Relaxed surfaces of AlNbOsTc (F-43m)

Miller indices refer to the conventional cell with roughly a = 6.2 Å. A slab's termination, or an adsorbate's site, needn't be the most stable one. Unless it was free, the lattice is the bulk crystal's, which may come from another functional.

A (110) slab (7 Al, 7 Nb, 7 Os and 7 Tc atoms), relaxed in r2SCAN:
28
Lattice="4.3876 0 0 0 6.205 0 0 0 27.9429" pbc="T T F"
Al 0 0.011 7.344
Nb 0 3.081 7.429
Tc 2.194 4.722 7.429
Os 2.194 1.481 7.51
Tc 0 1.572 9.56
Al 2.194 3.109 9.588
Os 0 4.637 9.556
Nb 2.194 6.188 9.603
Al 0 0.004 11.793
Os 2.194 1.555 11.775
Nb 0 3.103 11.778
Tc 2.194 4.656 11.772
Nb 2.194 0.004 13.971
Tc 0 1.562 13.971
Al 2.194 3.107 13.971
Os 0 4.651 13.971
Al 0 0.004 16.15
Os 2.194 1.555 16.167
Nb 0 3.103 16.165
Tc 2.194 4.656 16.171
Nb 2.194 6.188 18.339
Tc 0 1.572 18.383
Al 2.194 3.109 18.355
Os 0 4.637 18.387
Os 2.194 1.481 20.433
Nb 0 3.081 20.514
Tc 2.194 4.722 20.514
Al 0 0.011 20.599

A (100) slab (10 Al, 10 Nb, 10 Os and 10 Tc atoms), relaxed in r2SCAN with the first 16 atoms held:
40
Lattice="6.205 0 0 0 6.205 0 0 0 28.7414" pbc="T T F"
Tc 1.551 1.551 12.044
Os 4.654 1.551 12.044
Os 1.551 4.654 12.044
Tc 4.654 4.654 12.044
Al 0 0 13.595
Nb 3.103 0 13.595
Nb 0 3.103 13.595
Al 3.103 3.103 13.595
Os 1.551 1.551 15.146
Tc 4.654 1.551 15.146
Tc 1.551 4.654 15.146
Os 4.654 4.654 15.146
Nb 0 0 16.698
Al 3.103 0 16.698
Al 0 3.103 16.698
Nb 3.103 3.103 16.698
Al 0 0 7.482
Nb 3.103 0 7.491
Nb 0 3.103 7.491
Al 3.103 3.103 7.484
Os 1.55 1.55 8.879
Tc 4.654 1.551 8.865
Tc 1.551 4.654 8.865
Os 4.655 4.655 8.879
Nb 0 0 10.543
Al 3.103 0 10.53
Al 0 3.103 10.53
Nb 3.103 3.103 10.544
Tc 1.518 1.518 18.284
Os 4.68 1.525 18.282
Os 1.525 4.68 18.282
Tc 4.687 4.687 18.284
Al 3.103 3.103 19.501
Nb 3.103 0 19.798
Nb 0 3.103 19.798
Al 0 0 20.07
Os 1.824 1.824 21.226
Os 4.381 4.381 21.226
Tc 4.345 1.86 21.337
Tc 1.86 4.345 21.337

A (111) slab (8 Al, 8 Nb, 8 Os and 8 Tc atoms), relaxed in r2SCAN with the first 14 atoms held:
32
Lattice="4.3876 0 0 0 7.5996 0 0 0 29.1099" pbc="T T F"
Nb 2.194 1.267 11.868
Nb 0 5.066 11.868
Os 0 0 12.764
Os 2.194 3.8 12.764
Al 0 2.533 13.659
Al 2.194 6.333 13.659
Tc 2.194 1.267 14.555
Tc 0 5.066 14.555
Nb 0 0 15.451
Nb 2.194 3.8 15.451
Os 0 2.533 16.346
Os 2.194 6.333 16.346
Al 2.194 1.267 17.242
Al 0 5.066 17.242
Tc 0 0.072 7.645
Nb 0 2.575 8.41
Nb 2.194 6.284 8.378
Os 2.194 1.226 9.136
Os 0 5.095 9.205
Al 2.194 3.784 10.016
Al 0 0.007 10.147
Tc 0 2.551 10.906
Tc 2.194 6.321 10.928
Tc 0 0.015 18.143
Tc 2.194 3.789 18.134
Nb 2.194 6.322 18.885
Nb 0 2.576 19.137
Os 2.194 1.163 19.969
Os 0 5.212 20.203
Al 2.194 3.659 20.716
Al 0 0.185 20.816
Tc 2.194 6.313 21.312

A (210) slab (16 Al, 16 Nb, 16 Os and 16 Tc atoms), relaxed in r2SCAN:
64
Lattice="6.205 0 0 0 13.8749 0 0 0 25.8799" pbc="T T F"
Nb 3.075 13.727 7.502
Al 6.195 13.795 7.499
Tc 1.528 11.845 8.127
Os 4.692 11.838 8.221
Tc 4.925 5.248 8.319
Os 1.29 5.07 8.404
Al 3.099 2.931 8.748
Al 6.185 9.699 8.699
Nb 0.004 2.773 8.794
Nb 3.161 9.645 8.793
Tc 1.374 7.488 9.32
Os 1.569 0.748 9.405
Tc 4.632 0.771 9.381
Os 4.797 7.528 9.437
Nb 3.105 5.552 10.236
Nb 0.016 12.476 10.193
Al 3.108 12.503 10.188
Al 6.2 5.525 10.454
Tc 1.524 3.461 10.841
Os 4.665 3.476 10.836
Os 1.579 10.366 10.795
Tc 4.633 10.361 10.812
Nb 3.102 1.405 11.54
Nb 0.02 8.334 11.511
Al 3.094 8.288 11.484
Al 6.196 1.375 11.571
Tc 1.549 13.187 12.24
Os 4.654 13.188 12.248
Os 1.579 6.247 12.314
Tc 4.623 6.258 12.312
Al 0 11.113 12.906
Nb 3.102 11.11 12.887
Al 3.102 4.149 12.973
Nb 6.204 4.152 12.993
Os 1.551 2.074 13.632
Tc 4.652 2.075 13.64
Tc 1.52 9.004 13.568
Os 4.681 9.015 13.566
Al 3.094 0.013 14.309
Nb 6.204 13.857 14.34
Nb 3.123 6.929 14.369
Al 6.196 6.974 14.396
Os 1.562 11.786 15.044
Tc 4.627 11.801 15.039
Tc 1.531 4.901 15.068
Os 4.682 4.896 15.085
Al 3.097 9.737 15.426
Nb 0.002 9.71 15.644
Al 0.006 2.759 15.692
Nb 3.119 2.786 15.687
Os 1.695 7.734 16.443
Tc 1.53 0.616 16.499
Os 4.672 0.639 16.475
Tc 4.477 7.774 16.56
Nb 0.059 5.617 17.087
Al 6.201 12.332 17.131
Nb 3.107 12.489 17.086
Al 3.083 5.564 17.181
Os 4.393 10.192 17.476
Tc 1.823 10.014 17.561
Os 1.59 3.424 17.659
Tc 4.631 3.417 17.753
Al 3.092 1.468 18.38
Nb 6.178 1.536 18.378

A (311) slab (14 Al, 14 Nb, 14 Os and 14 Tc atoms), relaxed in r2SCAN with the first 22 atoms held:
56
Lattice="7.5996 0 0 2.5332 8.4017 0 0 0 27.8763" pbc="T T F"
Al 0 0 11.6
Al 1.267 4.201 11.6
Os 5.066 0.764 12.067
Os 6.333 4.965 12.067
Nb 2.533 1.528 12.535
Nb 3.8 5.728 12.535
Tc 7.6 2.291 13.003
Tc 8.866 6.492 13.003
Al 5.066 3.055 13.47
Al 6.333 7.256 13.47
Os 2.533 3.819 13.938
Os 3.8 8.02 13.938
Nb 6.333 0.382 14.406
Nb 7.6 4.583 14.406
Tc 3.8 1.146 14.874
Tc 5.066 5.347 14.874
Al 1.267 1.909 15.341
Al 2.533 6.11 15.341
Os 6.333 2.673 15.809
Os 7.6 6.874 15.809
Nb 3.8 3.437 16.277
Nb 5.066 7.638 16.277
Tc 4.388 5.541 7.651
Al 8.937 6.481 7.907
Al 7.464 2.314 8.018
Os 5.116 3.292 8.494
Os 6.34 6.991 8.462
Nb 2.462 3.809 8.813
Nb 3.797 8.032 8.825
Tc 6.321 0.361 9.17
Tc 7.554 4.613 9.162
Al 3.831 1.132 9.576
Al 5.077 5.358 9.972
Os 1.275 1.903 10.137
Os 2.583 6.096 10.143
Nb 6.322 2.653 10.696
Nb 7.632 6.889 10.68
Tc 3.748 3.411 11.079
Tc 5.057 7.689 11.078
Tc 1.296 4.246 16.745
Tc 2.535 8.346 16.746
Al 5.082 0.744 17.174
Al 6.348 4.976 17.168
Os 2.579 1.509 17.73
Os 3.841 5.723 17.775
Nb 7.633 2.278 17.968
Nb 8.9 6.491 18.281
Tc 5.07 3.058 18.71
Tc 6.358 7.246 18.698
Al 2.548 3.812 19.087
Al 3.792 8.02 19.091
Os 6.36 0.594 19.45
Os 7.541 4.41 19.422
Nb 3.792 1.117 19.928
Nb 5.202 5.317 19.921
Tc 0.881 2.007 20.242

A (331) slab (16 Al, 16 Nb, 16 Os and 16 Tc atoms), relaxed in r2SCAN with the first 22 atoms held:
64
Lattice="8.7753 0 0 2.1938 9.5626 0 0 0 26.1683" pbc="T T F"
Al 4.388 7.046 11.305
Al 8.775 7.046 11.305
Tc 2.194 5.536 11.661
Tc 6.581 5.536 11.661
Nb 4.388 4.026 12.016
Nb 8.775 4.026 12.016
Os 2.194 2.516 12.372
Os 6.581 2.516 12.372
Al 4.388 1.007 12.728
Al 8.775 1.007 12.728
Tc 4.388 9.059 13.084
Tc 8.775 9.059 13.084
Nb 2.194 7.549 13.44
Nb 6.581 7.549 13.44
Os 4.388 6.04 13.796
Os 8.775 6.04 13.796
Al 2.194 4.53 14.152
Al 6.581 4.53 14.152
Tc 4.388 3.02 14.508
Tc 8.775 3.02 14.508
Nb 2.194 1.51 14.864
Nb 6.581 1.51 14.864
Nb 8.903 2.722 7.802
Tc 6.941 4.429 7.75
Nb 4.345 2.866 7.91
Os 2.218 1.327 8.289
Os 6.614 1.513 8.259
Al 6.653 9.526 8.409
Al 10.908 9.479 8.396
Tc 4.366 8.146 8.787
Tc 8.769 8.061 8.826
Nb 2.187 6.488 9.226
Nb 6.501 6.643 9.227
Os 8.678 4.98 9.428
Os 4.418 5.013 9.476
Al 2.181 3.576 9.834
Al 6.547 3.46 9.998
Tc 4.354 2.016 10.212
Tc 8.808 2.014 10.202
Nb 6.59 0.469 10.612
Nb 2.182 0.46 10.668
Os 2.189 8.509 10.925
Os 6.584 8.559 10.965
Os 0.008 0.007 15.236
Os 6.572 9.539 15.224
Al 8.783 8.075 15.53
Al 4.378 8.069 15.573
Tc 2.177 6.578 15.904
Tc 6.6 6.585 15.903
Nb 4.409 5.081 16.177
Nb 8.776 4.934 16.377
Os 2.294 3.483 16.803
Os 6.52 3.469 16.757
Al 4.409 1.907 16.952
Al 8.785 2.087 17.024
Tc 2.175 0.573 17.315
Tc 6.621 0.586 17.316
Nb 6.544 8.536 17.637
Nb 2.217 8.558 17.647
Os 8.761 7.078 17.863
Os 4.37 6.921 17.963
Al 6.641 5.596 18.317
Tc 4.295 4.105 18.397
Al 2.078 5.643 18.352

A (211) slab (9 Al, 9 Nb, 9 Os and 9 Tc atoms), relaxed in r2SCAN with the first 12 atoms held:
36
Lattice="4.3876 0 0 0 10.7475 0 0 0 24.9128" pbc="T T F"
Al 0 0 11.19
Tc 0 2.687 11.19
Nb 0 5.374 11.19
Os 0 8.061 11.19
Nb 2.194 1.791 12.456
Os 2.194 4.478 12.456
Al 2.194 7.165 12.456
Tc 2.194 9.852 12.456
Os 0 0.896 13.723
Al 0 3.582 13.723
Tc 0 6.269 13.723
Nb 0 8.956 13.723
Al 2.194 0.1 7.47
Tc 2.194 2.799 7.537
Nb 2.194 5.499 7.567
Os 2.194 8.207 7.609
Tc 0 9.752 8.539
Os 0 4.468 8.64
Al 0 7.146 8.62
Nb 0 1.739 8.651
Os 2.194 0.918 9.938
Tc 2.194 6.264 9.902
Al 2.194 3.571 9.976
Nb 2.194 8.996 9.971
Al 2.194 10.742 14.904
Tc 2.194 2.664 14.973
Nb 2.194 5.351 14.97
Os 2.194 8.075 15.009
Nb 0 1.877 16.28
Os 0 4.57 16.331
Al 0 7.18 16.27
Tc 0 9.855 16.313
Os 2.194 0.814 17.247
Al 2.194 3.501 17.437
Tc 2.194 6.16 17.366
Nb 2.194 8.851 17.391

A (221) slab (10 Al, 10 Nb, 10 Os and 10 Tc atoms), relaxed in r2SCAN with the first 16 atoms held:
40
Lattice="4.3876 0 0 0 13.1629 0 0 0 25.6388" pbc="T T F"
Tc 2.194 5.85 11.01
Os 0 12.432 11.01
Nb 0 4.388 11.527
Al 2.194 10.969 11.527
Os 2.194 2.925 12.044
Tc 0 9.507 12.044
Al 0 1.463 12.561
Nb 2.194 8.044 12.561
Tc 2.194 0 13.078
Os 0 6.581 13.078
Al 2.194 5.119 13.595
Nb 0 11.7 13.595
Tc 0 3.656 14.112
Os 2.194 10.238 14.112
Nb 2.194 2.194 14.629
Al 0 8.775 14.629
Nb 0 2.788 7.611
Os 2.194 1.376 8.085
Al 0 13.085 8.394
Nb 2.194 6.5 8.619
Os 0 5.077 8.991
Tc 2.194 11.766 8.955
Al 2.194 3.646 9.418
Nb 0 10.231 9.506
Tc 0 2.193 9.968
Os 2.194 8.794 9.986
Al 0 7.343 10.43
Nb 2.194 0.703 10.547
Tc 2.194 7.354 15.12
Os 0 0.694 15.309
Nb 0 5.808 15.628
Al 2.194 12.398 15.627
Tc 0 11.016 16.141
Os 2.194 4.375 16.26
Nb 2.194 9.463 16.633
Al 0 2.968 16.685
Tc 2.194 1.493 16.97
Os 0 7.958 17.11
Al 2.194 6.651 17.687
Tc 0 5.295 18.02
